Relaxed crystal structures

YAg4Si2 (Cmmm), relaxed in r2SCAN:
{"group": "Cmmm", "cell": {"a": 4.133, "b": 14.777, "c": 4.145}, "sites": [["Y", "2a", 0, 0, 0], ["Ag", "4i", 0, 0.3212, 0], ["Ag", "4j", 0, 0.1788, 0.5], ["Si", "4j", 0, 0.4224, 0.5]]}

YNi4Si2 (P42/mnm), no spin, relaxed in r2SCAN:
{"group": "P4_2/mnm", "cell": {"a": 7.176, "c": 3.596}, "sites": [["Y", "2a", 0, 0, 0], ["Ni", "8i", 0.162, 0.5832, 0], ["Si", "4f", 0.2768, 0.2768, 0]]}

CaAg4Si2 (Cmmm), no spin, relaxed in r2SCAN:
{"group": "Cmmm", "cell": {"a": 4.285, "b": 14.193, "c": 4.274}, "sites": [["Ca", "2a", 0, 0, 0], ["Ag", "4i", 0, 0.3211, 0], ["Ag", "4j", 0, 0.1791, 0.5], ["Si", "4j", 0, 0.419, 0.5]]}

CaNi4Si2 (P42/mnm), relaxed in r2SCAN:
{"group": "P4_2/mnm", "cell": {"a": 7.162, "c": 3.601}, "sites": [["Ca", "2a", 0, 0, 0], ["Ni", "8i", 0.16, 0.583, 0], ["Si", "4f", 0.2744, 0.2744, 0]]}

ZrNi4Si2 (P42/mnm), no spin, relaxed in r2SCAN:
{"group": "P4_2/mnm", "cell": {"a": 6.92, "c": 3.645}, "sites": [["Zr", "2a", 0, 0, 0], ["Ni", "8i", 0.1578, 0.5886, 0], ["Si", "4f", 0.2806, 0.2806, 0]]}

CaNi4Si2 (I4/mcm), relaxed in r2SCAN:
{"group": "I4/mcm", "cell": {"a": 7.217, "c": 7.161}, "sites": [["Ca", "4a", 0, 0, 0.25], ["Ni", "16l", 0.1443, 0.6443, 0.3376], ["Si", "8h", 0.1519, 0.6519, 0]]}

YNi4Si2 (I4/mcm), relaxed in r2SCAN:
{"group": "I4/mcm", "cell": {"a": 7.136, "c": 7.277}, "sites": [["Y", "4a", 0, 0, 0.25], ["Ni", "16l", 0.1425, 0.6425, 0.3395], ["Si", "8h", 0.1549, 0.6549, 0]]}

SrNi4Si2 (I4/mcm), relaxed in r2SCAN:
{"group": "I4/mcm", "cell": {"a": 7.42, "c": 7.108}, "sites": [["Sr", "4a", 0, 0, 0.25], ["Ni", "16l", 0.1429, 0.6429, 0.337], ["Si", "8h", 0.1502, 0.6502, 0]]}
